Relaxed structures from a DFT study of an O vacancy near the interface of amorphous Al2O3 on amorphous SiO2

They can include metastable forms and reference structures, such as a clean host or a free molecule. Learned potentials proposed many of the starting structures, and made any amorphous part.

A periodic cell (Al52O147Si35, charge +1, net moment 1 μB), relaxed in r2SCAN:
234
Lattice="11 0 0 0 11 0 0 0 24.3453" pbc="T T T"
Al 5.343 1.06 0.036
Al 2.367 8.501 0.044
Al 2.449 2.93 0.13
O 2.872 6.396 0.21
Si 7.092 7.483 0.242
O 0.973 1.97 0.323
O 4.166 8.812 0.277
Si 8.868 5.238 0.423
O 4.05 2.198 0.45
Al 5.964 4.878 0.581
O 2.35 10.378 0.582
Al 0.822 0.249 0.81
Al 10.456 2.864 0.832
O 7.618 4.412 1.125
O 9.366 1.597 1.157
O 6.032 6.605 1.169
Al 9.827 7.86 1.214
O 8.058 8.386 1.227
O 9.507 6.132 1.649
Al 3.82 10.087 1.59
O 5.146 0.253 1.657
O 1.845 8.076 1.684
O 2.592 3.686 1.754
Al 2.353 6.393 1.934
Al 4.142 2.966 2.148
O 5.394 4.146 2.055
O 10.873 3.58 2.393
O 0.596 10.917 2.546
Al 8.472 1.314 2.575
O 10.49 8.583 2.609
Al 7.376 9.141 2.827
O 7.46 10.882 2.779
O 1.152 5.578 2.904
Al 5.397 6.833 2.921
O 5.756 8.525 2.921
Al 1.228 9.242 2.893
Al 7.089 4.156 2.993
Al 10.283 5.201 2.975
O 7.041 2.318 3.075
Al 5.89 0.899 3.24
Al 1.482 3.725 3.177
O 3.65 6.494 3.186
O 3.053 9.93 3.159
O 4.371 2.009 3.602
O 8.718 4.439 3.668
O 1.614 2.046 3.899
O 6.318 5.652 3.924
Al 0.277 0.931 3.956
O 9.552 1.393 3.972
O 8.339 8.401 4.074
O 10.148 6.294 4.335
Al 10.158 8.025 4.331
O 2.731 4.116 4.413
O 0.947 8.582 4.516
Al 3.825 10.32 4.685
O 5.509 10.867 4.664
Al 2.998 5.795 4.78
Al 3.11 2.376 4.98
Al 9.089 5.209 5.336
Al 9.345 2.379 5.434
O 10.82 3.302 5.436
O 0.196 10.929 5.465
O 2.945 0.564 5.596
O 3.514 8.827 5.603
O 4.363 5.745 5.834
Al 6.178 5.962 5.767
Al 7.84 8.239 5.79
O 8.306 3.669 6.043
O 7.966 6.412 6.017
Al 1.83 8.353 5.973
O 1.943 6.611 6.119
O 6.059 7.755 6.14
O 7.919 10.059 6.102
Al 6.45 0.055 6.224
O 9.791 8.377 6.174
Al 9.643 10.431 6.444
Al 1.549 0.178 6.59
O 6.497 1.694 6.611
O 3.462 2.993 6.678
O 10.244 5.481 6.727
O 9.423 1.237 6.755
Al 4.677 8.537 6.881
Al 10.921 3.928 7.042
O 6.047 4.622 7.039
Al 7.058 3.191 7.165
Al 4.28 4.568 7.271
O 1.631 9.536 7.343
O 5.537 10.016 7.255
Al 9.742 6.913 7.604
O 1.209 1.468 7.719
O 1.484 4.247 7.699
Al 1.767 5.963 7.829
O 10.059 10.479 8.192
Al 10.441 1.314 8.342
Al 2.457 2.823 8.262
O 3.466 5.877 8.344
O 10.061 3.112 8.388
O 0.387 6.981 8.452
O 8.678 8.12 8.5
O 3.927 8.756 8.512
O 8.664 5.697 8.772
O 7.297 3.305 8.977
O 4.176 3.608 8.978
Al 2.357 9.397 9.004
Al 5.63 9.613 8.996
Al 8.854 9.711 9.214
O 7.242 10.393 9.333
Al 8.923 4.048 9.368
Al 7.676 6.998 9.412
O 6.146 7.914 9.618
O 4.97 0.107 9.735
Al 5.754 3.638 9.845
O 1.829 2.74 9.953
O 2.342 10.866 9.97
Al 3.625 5.335 10.129
O 10.738 1.034 10.192
O 1.659 5.466 10.198
Al 0.587 6.894 10.232
O 1.807 8.226 10.289
O 5.531 5.281 10.404
Al 6.575 0.628 10.541
Al 1.49 1.243 10.815
O 9.435 9.849 10.831
O 9.74 4.146 10.918
O 8.194 1.208 10.969
O 5.83 2.389 11.12
O 3.912 6.882 11.103
Al 3.924 10.836 11.119
Si 9.558 0.394 11.209
O 7.694 6.737 11.15
Al 5.765 6.957 11.201
O 10.236 7.247 11.209
Al 1.424 3.962 11.283
Si 2.839 7.993 11.601
O 3.25 4.161 11.667
O 3.572 9.338 11.901
O 3 1.029 12.05
O 5.698 10.897 11.973
O 0.855 2.338 12.235
O 7.55 3.913 12.248
Si 8.963 7.064 12.162
Si 9.118 4.269 12.411
Si 6.359 2.932 12.613
O 10.088 0.581 12.725
O 0.852 4.926 12.654
O 1.891 7.388 12.745
O 5.889 7.739 12.78
O 9.174 5.739 13.07
O 8.459 8.229 13.178
Si 10.688 1.958 13.331
O 5.272 3.909 13.312
Si 3.67 4.072 13.252
O 9.675 3.185 13.447
Si 5.907 0.209 13.545
Si 1.622 5.99 13.547
O 6.682 1.657 13.572
Si 3.058 1.171 13.707
Si 6.946 8.382 13.79
O 3.065 2.766 14.014
O 3.082 5.384 14.002
O 4.441 0.452 14.213
O 6.696 9.962 14.192
O 0.728 6.396 14.814
O 10.991 1.626 14.876
O 6.892 7.62 15.246
Si 0.084 6.441 16.252
Si 10.842 1.06 16.356
O 10.468 10.484 16.374
O 9.942 5.326 16.529
O 10.414 7.901 16.5
Si 6.671 7.327 16.78
O 1.348 1.185 16.928
O 5.257 6.691 17.162
O 9.741 1.805 17.319
O 1.212 6.22 17.373
Si 10.595 9.229 17.359
O 7.761 6.391 17.46
O 6.781 8.767 17.654
O 1.515 3.622 17.778
Si 8.976 5.422 17.825
O 3.234 8.104 17.841
Si 1.765 2.088 18.18
O 8.441 3.944 18.179
Si 4.15 6.84 18.313
O 0.869 9.217 18.32
Si 1.788 5.097 18.363
O 9.312 9.366 18.41
Si 8.803 2.405 18.504
O 3.357 5.437 18.473
O 3.296 1.903 18.643
Si 7.782 9.448 18.636
O 7.42 1.522 18.66
Si 2.349 8.955 18.895
O 9.735 6.165 19.067
O 3.049 10.359 19.199
O 0.868 1.491 19.398
Si 3.55 0.768 19.776
O 1.035 5.146 19.789
O 4.722 7.179 19.81
O 5.13 0.705 19.919
O 7.261 10.261 19.863
Si 6.706 0.836 19.96
O 9.461 2.337 19.976
O 2.342 8.078 20.261
Si 10.642 5.739 20.361
Si 1.075 1.395 21.008
Si 3.67 7.519 21.031
O 2.694 1.137 21.139
O 9.73 4.667 21.142
O 7.032 1.535 21.336
Si 9.911 3.1 21.347
O 0.005 6.839 21.431
O 0.482 2.772 21.623
O 0.171 0.271 21.71
O 3.343 6.237 21.93
O 4.341 8.676 21.938
O 10.02 9.036 22.055
O 8.986 2.619 22.568
Si 0.054 7.913 22.618
Si 7.84 1.495 22.749
Si 10.122 10.502 22.703
O 8.613 0.079 22.761
O 1.562 8.417 22.888
O 5.158 10.793 23.229
O 2.465 4.118 23.262
Si 3.407 5.411 23.322
Si 5.045 9.216 23.269
O 6.442 8.414 23.474
O 4.946 4.964 23.581
O 7.984 6.309 23.87
O 6.833 1.818 23.953
O 10.503 7.432 24.052
O 9.995 4.275 24.236
O 10.696 10.38 24.195

A periodic cell (Al52O147Si35, charge +1, net moment 1 μB), relaxed in r2SCAN:
234
Lattice="11 0 0 0 11 0 0 0 24.3453" pbc="T T T"
Al 2.403 8.413 0.045
Al 5.372 1.007 0.126
Al 2.513 2.914 0.132
O 2.885 6.342 0.194
Si 7.13 7.422 0.236
O 1.058 1.956 0.353
Si 8.899 5.153 0.403
O 4.207 8.706 0.354
O 4.097 2.177 0.499
Al 5.996 4.826 0.579
O 2.396 10.293 0.594
Al 0.891 0.216 0.738
Al 10.523 2.808 0.828
O 7.648 4.35 1.13
O 9.454 1.525 1.155
O 6.072 6.551 1.17
Al 9.85 7.763 1.221
O 8.092 8.314 1.239
O 9.55 6.038 1.636
Al 3.848 10.009 1.613
O 5.143 0.199 1.733
O 1.865 7.996 1.689
O 2.641 3.707 1.76
Al 2.384 6.314 1.925
O 5.435 4.125 2.078
Al 4.176 2.957 2.176
O 10.917 3.546 2.385
Al 8.503 1.268 2.538
O 0.617 10.861 2.485
O 10.509 8.534 2.593
Al 7.405 9.098 2.817
O 7.491 10.84 2.775
Al 5.435 6.782 2.908
O 5.791 8.475 2.942
Al 1.253 9.19 2.864
Al 7.129 4.114 2.991
Al 10.32 5.148 2.986
O 1.191 5.539 2.955
O 7.083 2.275 3.085
Al 1.515 3.682 3.184
O 3.69 6.436 3.172
O 3.064 9.871 3.178
Al 5.926 0.864 3.258
O 4.416 1.995 3.629
O 8.759 4.375 3.686
Al 0.31 0.874 3.897
O 9.593 1.362 3.941
O 1.65 1.992 3.883
O 6.374 5.624 3.929
O 8.371 8.391 4.082
O 10.149 6.274 4.318
Al 10.182 8.002 4.32
O 2.759 4.064 4.429
O 0.966 8.557 4.506
Al 3.854 10.286 4.683
O 5.538 10.838 4.685
Al 3.024 5.753 4.756
Al 3.149 2.336 4.977
Al 9.111 5.198 5.334
Al 9.388 2.387 5.371
O 10.863 3.316 5.4
O 0.226 10.898 5.436
O 2.981 0.535 5.6
O 3.546 8.809 5.625
O 4.398 5.697 5.809
Al 6.21 5.944 5.76
Al 7.864 8.225 5.79
O 7.995 6.401 6.025
Al 1.858 8.329 5.958
O 8.355 3.653 6.055
O 1.981 6.587 6.098
O 7.944 10.044 6.109
Al 6.478 0.041 6.235
O 6.084 7.735 6.159
O 9.822 8.359 6.175
Al 9.67 10.425 6.412
Al 1.57 0.151 6.566
O 6.524 1.676 6.638
O 9.465 1.24 6.704
O 3.517 2.958 6.684
O 10.28 5.481 6.717
Al 4.713 8.529 6.899
Al 10.955 3.927 7.012
O 6.095 4.609 7.045
Al 7.103 3.174 7.165
Al 4.329 4.55 7.256
O 1.659 9.517 7.344
O 5.581 10.003 7.284
Al 9.779 6.917 7.587
O 1.236 1.441 7.702
O 1.524 4.232 7.673
Al 1.815 5.949 7.8
Al 2.492 2.803 8.215
O 10.067 10.485 8.167
Al 10.452 1.313 8.288
O 3.518 5.881 8.315
O 10.106 3.111 8.37
O 0.438 6.97 8.431
O 8.71 8.114 8.503
O 3.966 8.753 8.536
O 8.709 5.69 8.77
O 7.35 3.28 8.983
O 4.234 3.632 8.984
Al 2.39 9.382 9
Al 5.664 9.607 9.023
Al 8.879 9.709 9.203
Al 8.968 4.043 9.357
Al 7.717 6.985 9.416
O 7.271 10.405 9.372
O 6.194 7.916 9.647
O 4.987 0.089 9.782
Al 5.814 3.64 9.844
O 1.918 2.71 9.911
O 2.366 10.844 10.005
Al 3.704 5.327 10.09
O 10.728 1.043 10.155
O 1.727 5.448 10.163
Al 0.644 6.872 10.203
O 1.862 8.201 10.284
O 5.604 5.28 10.407
Al 6.59 0.626 10.584
Al 1.47 1.23 10.735
O 9.495 9.837 10.812
O 9.74 4.095 10.927
O 8.203 1.165 11.082
O 5.876 2.412 11.149
O 3.97 6.845 11.119
Si 9.591 0.374 11.211
Al 1.502 3.958 11.234
O 7.752 6.71 11.152
Al 5.832 6.955 11.232
O 10.293 7.216 11.175
Al 3.933 10.794 11.161
Si 2.882 7.949 11.6
O 3.299 4.135 11.673
O 3.626 9.284 11.919
O 5.666 10.947 12.026
O 0.921 2.368 12.114
Si 9.033 7.045 12.147
O 2.942 0.88 12.199
O 7.601 3.912 12.348
Si 9.176 4.251 12.439
O 0.88 4.901 12.603
O 10.219 0.574 12.701
Si 6.384 2.958 12.65
O 1.916 7.358 12.732
O 5.987 7.752 12.8
O 9.253 5.729 13.065
O 8.562 8.239 13.133
Si 10.81 1.981 13.233
O 5.286 3.934 13.337
Si 3.689 4.093 13.26
O 9.773 3.157 13.469
Si 1.587 5.974 13.54
Si 5.981 0.213 13.585
O 6.67 1.689 13.628
Si 3.225 1.176 13.76
Si 7.069 8.39 13.8
O 3.122 2.74 14.035
O 3.04 5.353 14.028
O 6.836 9.996 14.145
O 4.506 0.395 14.324
O 0.426 1.656 14.703
O 0.634 6.393 14.745
O 7.067 7.71 15.265
Si 1.211 0.652 15.64
O 0.511 10.3 16.046
Si 10.984 6.52 16.195
O 10.38 8.018 16.394
O 9.792 5.458 16.459
O 2.015 1.339 16.795
Si 6.899 7.875 16.858
Si 10.769 9.351 17.195
O 1.161 6.283 17.262
O 5.427 7.34 17.252
O 7.151 9.46 17.268
O 8.153 1.265 17.536
O 1.789 3.749 17.642
O 7.834 6.79 17.604
Si 8.856 5.563 17.791
O 9.538 10.141 17.83
O 3.199 8.316 17.893
O 8.189 4.071 17.985
Si 8.02 10.659 17.996
Si 1.986 2.251 18.151
Si 1.898 5.252 18.242
O 3.454 5.701 18.257
Si 4.239 7.131 18.292
O 0.73 9.025 18.426
Si 8.023 2.559 18.58
O 3.401 2.018 18.884
O 9.796 6.1 19.003
Si 2.229 9.004 18.978
O 0.832 1.694 19.155
O 6.549 2.294 19.23
O 2.685 10.521 19.187
O 7.398 10.799 19.499
O 1.144 5.21 19.681
O 9.101 2.419 19.807
O 4.719 7.292 19.844
Si 3.408 0.754 19.916
Si 6.402 0.936 20.13
O 4.91 0.341 20.185
Si 10.711 5.718 20.288
O 2.339 8.136 20.335
Si 0.852 1.37 20.777
O 9.745 4.676 21.049
Si 3.665 7.536 21.064
O 10.978 0.105 21.235
O 2.434 1.169 21.167
Si 9.633 3.102 21.198
O 0.058 6.779 21.417
O 0.15 2.612 21.521
O 6.675 1.316 21.643
O 3.373 6.202 21.909
O 4.304 8.647 22.042
O 9.977 8.948 22.074
O 8.646 2.764 22.425
Si 10.137 10.486 22.502
Si 0.055 7.856 22.608
O 8.687 0.159 22.713
Si 7.758 1.469 22.818
O 1.562 8.353 22.909
O 2.498 4.07 23.234
Si 3.433 5.37 23.294
Si 5.061 9.161 23.342
O 5.129 10.733 23.359
O 6.474 8.373 23.493
O 4.967 4.918 23.589
O 8.012 6.238 23.87
O 10.88 10.515 23.916
O 10.515 7.377 24.054
O 6.915 1.709 24.172
O 10.007 4.175 24.205

A periodic cell (Al52O147Si35), relaxed in r2SCAN:
234
Lattice="11 0 0 0 11 0 0 0 24.3453" pbc="T T T"
Al 5.301 0.991 0.071
Al 2.362 8.435 0.062
Al 2.434 2.882 0.169
O 2.849 6.319 0.227
Si 7.097 7.435 0.248
O 0.971 1.91 0.345
O 4.17 8.707 0.288
Si 8.87 5.184 0.426
O 4.026 2.145 0.491
Al 5.959 4.828 0.587
O 2.389 10.296 0.611
Al 0.871 0.182 0.818
Al 10.451 2.813 0.843
O 9.324 1.575 1.139
O 7.613 4.367 1.124
O 6.023 6.561 1.156
Al 9.827 7.807 1.244
O 8.056 8.335 1.244
O 9.516 6.075 1.649
Al 3.864 9.959 1.642
O 5.135 0.183 1.684
O 1.829 8.005 1.695
O 2.567 3.65 1.786
Al 2.334 6.318 1.957
O 5.383 4.106 2.06
Al 4.123 2.939 2.175
O 10.864 3.538 2.39
O 0.622 10.852 2.547
Al 8.459 1.291 2.573
O 10.488 8.546 2.632
Al 7.357 9.113 2.832
O 7.454 10.854 2.784
O 1.135 5.527 2.947
Al 5.37 6.802 2.907
O 5.717 8.51 2.866
Al 1.238 9.17 2.923
Al 7.081 4.133 3.003
Al 10.269 5.151 3.002
O 7.029 2.287 3.088
Al 1.447 3.675 3.231
O 3.631 6.447 3.193
O 3.061 9.835 3.196
Al 5.882 0.861 3.259
O 4.364 1.961 3.608
O 8.708 4.394 3.676
O 9.576 1.388 3.944
O 1.591 1.992 3.934
O 6.33 5.651 3.882
Al 0.277 0.853 3.951
O 8.32 8.4 4.086
O 10.119 6.287 4.319
O 2.723 4.057 4.429
Al 10.147 8.012 4.369
O 0.96 8.524 4.548
Al 3.829 10.248 4.724
O 5.503 10.825 4.683
Al 2.97 5.744 4.818
Al 3.122 2.318 4.984
O 10.797 3.459 5.339
Al 9.371 2.44 5.364
Al 9.093 5.225 5.359
O 0.183 10.867 5.453
O 2.937 0.505 5.6
Al 6.186 5.962 5.743
O 3.533 8.793 5.687
O 4.399 5.658 5.759
Al 7.835 8.235 5.816
O 7.938 6.414 5.963
Al 1.843 8.292 6.018
O 8.337 3.682 6.052
O 7.917 10.071 6.091
Al 6.45 0.051 6.24
O 1.96 6.566 6.175
O 6.044 7.752 6.176
O 9.771 8.383 6.198
Al 9.626 10.451 6.447
Al 1.534 0.108 6.591
O 6.527 1.698 6.575
O 9.467 1.294 6.687
O 3.562 2.929 6.658
O 10.225 5.559 6.749
Al 10.947 4.019 6.985
O 6.112 4.624 7.004
Al 4.697 8.532 6.993
Al 7.093 3.184 7.163
Al 4.36 4.554 7.245
O 5.596 10.014 7.322
O 1.604 9.483 7.372
O 1.566 4.25 7.53
O 1.19 1.485 7.602
Al 9.799 6.951 7.721
Al 1.836 5.935 7.986
Al 2.454 2.788 8.097
O 3.627 5.956 8.235
O 10.032 10.548 8.181
Al 10.442 1.386 8.279
O 10.112 3.207 8.357
O 0.398 6.957 8.572
O 8.717 8.172 8.578
O 3.931 8.829 8.59
O 8.674 5.742 8.81
O 7.362 3.284 8.966
O 4.328 3.698 8.953
Al 2.323 9.375 9.06
Al 5.674 9.713 9.082
Al 8.93 9.76 9.312
Al 8.948 4.086 9.388
Al 7.693 7.043 9.467
O 7.306 10.427 9.502
O 6.166 7.981 9.642
O 5.068 0.296 9.724
O 1.976 2.762 9.775
Al 5.862 3.676 9.879
O 1.825 5.432 9.853
O 2.322 10.926 9.863
Al 3.803 5.37 9.986
O 10.736 1.186 10.091
O 5.669 5.358 10.346
Al 0.619 6.765 10.427
O 1.793 8.184 10.376
Al 6.651 0.704 10.694
Al 1.486 1.351 10.713
O 9.636 9.953 10.866
O 9.53 4.149 11.017
Al 3.91 10.994 11.015
Al 1.63 4.043 11.073
O 3.926 6.858 11.087
O 8.268 1.185 11.229
O 7.665 6.768 11.208
Al 5.776 7.006 11.206
O 10.17 7.318 11.225
Si 9.72 0.501 11.26
O 6.052 2.552 11.251
O 3.385 4.246 11.536
Si 2.947 8.064 11.579
O 3.77 9.38 11.579
O 2.878 1.06 11.95
O 5.574 0.08 12.026
O 1 2.646 11.983
O 1.017 5.542 12.079
Si 8.929 7.091 12.219
O 10.563 0.725 12.608
Si 9.304 4.221 12.629
Si 6.413 2.986 12.838
O 5.792 7.766 12.789
O 2.154 7.708 12.944
O 7.87 3.565 12.975
Si 3.803 4.197 13.122
O 9.194 5.774 13.125
O 5.416 4.231 13.211
O 8.346 8.278 13.206
Si 0.224 1.998 13.446
Si 1.69 6.214 13.398
O 10.387 3.453 13.527
Si 5.518 0.253 13.634
Si 2.711 1.363 13.597
O 6.227 1.718 13.84
Si 6.816 8.456 13.795
O 3.342 2.854 13.855
O 3.029 5.416 13.861
O 3.965 0.352 14.152
O 6.389 9.997 14.217
O 0.667 6.319 14.637
O 10.552 1.531 14.934
O 6.792 7.675 15.247
Si 0.09 6.377 16.115
Si 10.628 0.993 16.392
O 10.457 7.843 16.413
O 9.936 5.295 16.475
O 10.3 10.405 16.513
Si 6.618 7.328 16.768
O 1.167 1.14 16.908
O 1.257 6.138 17.2
O 5.24 6.633 17.181
O 9.571 1.718 17.423
O 7.77 6.424 17.387
Si 10.535 9.101 17.389
O 1.485 3.579 17.726
O 6.683 8.75 17.681
Si 8.972 5.442 17.768
O 3.22 8.065 17.878
Si 1.666 2.036 18.128
O 8.417 3.988 18.178
Si 1.76 5.06 18.279
Si 4.129 6.787 18.325
O 0.808 9.079 18.356
Si 8.671 2.437 18.541
O 3.325 5.389 18.461
O 9.251 9.095 18.456
O 3.204 1.799 18.562
Si 7.74 9.387 18.634
O 7.227 1.672 18.712
Si 2.296 8.88 18.928
O 9.725 6.196 19.011
O 2.92 10.308 19.262
O 0.777 1.535 19.395
O 0.99 5.162 19.699
Si 3.459 0.733 19.756
O 4.707 7.099 19.827
O 7.28 10.327 19.788
O 5.036 0.631 19.916
Si 6.606 0.85 19.963
O 9.333 2.336 20.012
Si 10.614 5.754 20.311
O 2.326 7.994 20.287
Si 1.005 1.425 20.997
Si 3.657 7.443 21.048
O 2.629 1.191 21.109
O 9.684 4.691 21.088
O 6.911 1.457 21.387
Si 9.804 3.127 21.352
O 10.981 6.829 21.413
O 0.367 2.768 21.648
O 0.164 0.252 21.695
O 3.325 6.164 21.947
O 4.341 8.597 21.951
O 10.009 9.027 22.07
O 8.825 2.699 22.553
Si 0.034 7.888 22.622
Si 10.126 10.5 22.706
O 8.635 0.119 22.762
Si 7.777 1.486 22.763
O 1.551 8.363 22.905
O 2.453 4.045 23.275
Si 3.392 5.34 23.34
Si 5.035 9.147 23.285
O 5.114 10.725 23.258
O 6.455 8.377 23.48
O 4.933 4.899 23.59
O 7.989 6.262 23.874
O 6.785 1.759 23.991
O 10.477 7.412 24.056
O 9.999 4.224 24.233
O 10.72 10.368 24.188

A periodic cell (Al52O147Si35, charge +2), relaxed in r2SCAN:
234
Lattice="11 0 0 0 11 0 0 0 24.3453" pbc="T T T"
Al 5.351 1.08 0.014
Al 2.358 8.532 0.029
Al 2.448 2.942 0.109
O 2.87 6.415 0.195
Si 7.092 7.503 0.223
O 0.968 1.988 0.31
O 4.156 8.845 0.26
O 4.056 2.218 0.429
Si 8.866 5.259 0.411
Al 5.961 4.896 0.566
O 2.328 10.405 0.573
Al 0.793 0.271 0.798
Al 10.455 2.884 0.817
O 7.615 4.433 1.117
O 9.385 1.602 1.159
O 6.033 6.624 1.151
Al 9.831 7.877 1.193
O 8.061 8.405 1.21
O 5.141 0.277 1.643
O 9.5 6.15 1.644
Al 3.804 10.125 1.566
O 2.595 3.697 1.738
O 1.845 8.1 1.672
Al 2.351 6.418 1.909
O 5.393 4.165 2.046
Al 4.147 2.977 2.125
O 10.874 3.607 2.382
O 0.58 10.943 2.542
Al 8.47 1.328 2.563
O 10.489 8.598 2.592
Al 7.379 9.158 2.803
O 7.455 10.9 2.771
O 1.164 5.604 2.908
Al 5.399 6.853 2.893
O 5.765 8.539 2.919
Al 1.22 9.27 2.871
Al 7.087 4.172 2.974
Al 10.285 5.225 2.962
O 7.039 2.335 3.064
O 3.043 9.962 3.142
Al 5.888 0.914 3.225
Al 1.489 3.745 3.154
O 3.652 6.518 3.159
O 4.365 2.026 3.592
O 8.716 4.452 3.668
Al 0.268 0.961 3.947
O 1.608 2.071 3.89
O 6.313 5.674 3.915
O 9.539 1.409 3.972
O 8.343 8.433 4.064
O 10.141 6.318 4.323
Al 10.154 8.05 4.309
O 2.728 4.137 4.407
O 0.93 8.636 4.508
Al 2.985 5.826 4.73
Al 3.807 10.361 4.663
O 5.497 10.879 4.653
Al 3.103 2.404 4.963
Al 9.069 5.241 5.316
Al 9.327 2.401 5.422
O 10.824 3.279 5.465
O 0.184 10.967 5.474
O 2.937 0.601 5.599
O 3.496 8.878 5.602
Al 6.157 5.998 5.744
O 4.334 5.791 5.818
Al 7.826 8.264 5.768
O 8.302 3.699 6.049
O 7.952 6.442 6.011
Al 1.815 8.403 5.959
O 1.923 6.655 6.072
O 6.044 7.79 6.137
O 7.903 10.076 6.102
Al 6.431 0.07 6.205
O 9.785 8.395 6.17
Al 9.628 10.454 6.423
Al 1.54 0.214 6.589
O 6.46 1.716 6.562
O 3.442 3.031 6.683
O 10.243 5.505 6.705
O 9.381 1.26 6.754
Al 4.664 8.581 6.866
Al 10.886 3.945 7.049
O 6.019 4.654 7.017
Al 7.012 3.211 7.116
Al 4.256 4.61 7.239
O 5.531 10.049 7.276
O 1.634 9.575 7.365
Al 9.731 6.937 7.569
O 1.447 4.278 7.715
Al 1.741 5.995 7.738
O 1.198 1.481 7.751
Al 2.433 2.862 8.245
O 10.049 10.496 8.172
Al 10.398 1.334 8.311
O 3.422 5.904 8.328
O 10.041 3.135 8.414
O 0.39 6.986 8.444
O 8.685 8.119 8.504
O 3.924 8.777 8.524
O 8.641 5.698 8.738
O 7.234 3.29 8.93
O 4.144 3.649 9.003
Al 2.358 9.429 9.025
Al 5.623 9.592 9.004
Al 8.866 9.708 9.193
Al 8.833 4.048 9.326
O 7.245 10.366 9.346
Al 7.684 6.999 9.41
O 6.146 7.896 9.639
O 4.973 0.057 9.813
Al 5.73 3.617 9.84
O 1.844 2.765 9.957
Al 3.62 5.36 10.094
O 2.333 10.878 10.087
O 10.69 1.044 10.16
Al 0.605 6.899 10.212
O 1.661 5.463 10.279
O 1.813 8.241 10.305
O 5.52 5.246 10.453
Al 6.595 0.548 10.57
Al 1.402 1.272 10.746
O 9.469 9.812 10.806
O 8.187 1.143 11.049
O 9.35 4.075 10.973
O 5.932 2.346 11.112
O 7.708 6.703 11.148
O 3.916 6.891 11.098
Si 9.571 0.349 11.215
Al 5.777 6.93 11.211
O 10.265 7.177 11.226
Al 3.918 10.821 11.194
Al 1.467 3.958 11.313
Si 2.839 7.992 11.617
O 3.278 4.157 11.732
O 3.553 9.335 11.98
O 5.733 10.832 12.049
O 3.226 1.141 12.15
O 0.856 2.323 12.188
Si 8.981 7.01 12.162
Si 8.919 4.226 12.508
O 10.167 0.526 12.705
Si 6.389 2.715 12.653
O 7.293 4.004 12.69
O 0.961 4.843 12.773
O 1.895 7.371 12.759
O 5.904 7.629 12.828
O 9.17 5.698 13.1
O 8.476 8.18 13.173
Si 10.7 1.934 13.31
Si 3.446 4.062 13.334
O 4.893 3.071 13.386
O 9.606 3.096 13.406
Si 6.028 0.079 13.615
O 6.881 1.484 13.585
Si 3.732 1.653 13.576
Si 1.627 6.02 13.612
Si 6.983 8.24 13.838
O 2.734 2.788 14.142
O 3.14 5.436 14.087
O 4.597 0.544 14.339
O 6.7 9.808 14.29
O 0.038 1.618 14.843
O 0.724 6.422 14.854
O 6.98 7.46 15.271
Si 10.88 1.053 16.331
Si 0.06 6.443 16.297
O 10.502 10.478 16.33
O 9.904 5.336 16.528
O 10.397 7.902 16.537
Si 6.7 7.277 16.822
O 1.386 1.177 16.898
O 5.255 6.689 17.148
O 9.779 1.793 17.294
O 1.192 6.189 17.4
Si 10.604 9.253 17.358
O 7.741 6.349 17.578
O 6.826 8.753 17.619
O 1.502 3.597 17.788
O 3.211 8.068 17.811
Si 8.982 5.383 17.864
Si 1.775 2.061 18.176
O 8.459 3.896 18.18
Si 4.142 6.823 18.299
O 0.884 9.245 18.307
Si 1.797 5.067 18.378
O 3.369 5.407 18.439
O 9.325 9.432 18.404
Si 8.842 2.361 18.5
O 7.473 1.452 18.645
O 3.308 1.899 18.641
Si 7.791 9.452 18.629
Si 2.364 8.955 18.869
O 9.779 6.111 19.084
O 3.117 10.34 19.133
O 0.883 1.421 19.375
Si 3.577 0.746 19.755
O 1.083 5.119 19.82
O 4.711 7.177 19.791
O 5.155 0.726 19.908
O 7.238 10.218 19.872
Si 6.732 0.812 19.959
O 9.5 2.305 19.969
O 2.344 8.098 20.246
Si 10.682 5.699 20.385
Si 1.089 1.332 20.989
Si 3.669 7.534 21.017
O 2.705 1.065 21.119
O 9.772 4.624 21.161
O 7.074 1.534 21.318
Si 9.956 3.055 21.347
O 0.032 6.814 21.44
O 0.53 2.725 21.599
O 0.159 0.232 21.696
O 3.34 6.254 21.916
O 4.346 8.693 21.916
O 10.007 9.001 22.058
O 9.048 2.561 22.575
Si 0.066 7.899 22.614
Si 7.862 1.475 22.742
Si 10.111 10.472 22.696
O 8.597 0.039 22.758
O 1.564 8.437 22.87
O 2.458 4.137 23.249
Si 5.041 9.238 23.25
O 5.156 10.815 23.208
Si 3.403 5.427 23.307
O 6.437 8.435 23.462
O 4.941 4.977 23.569
O 6.852 1.821 23.939
O 7.987 6.33 23.856
O 10.532 7.415 24.054
O 9.986 4.29 24.225
O 10.684 10.368 24.192
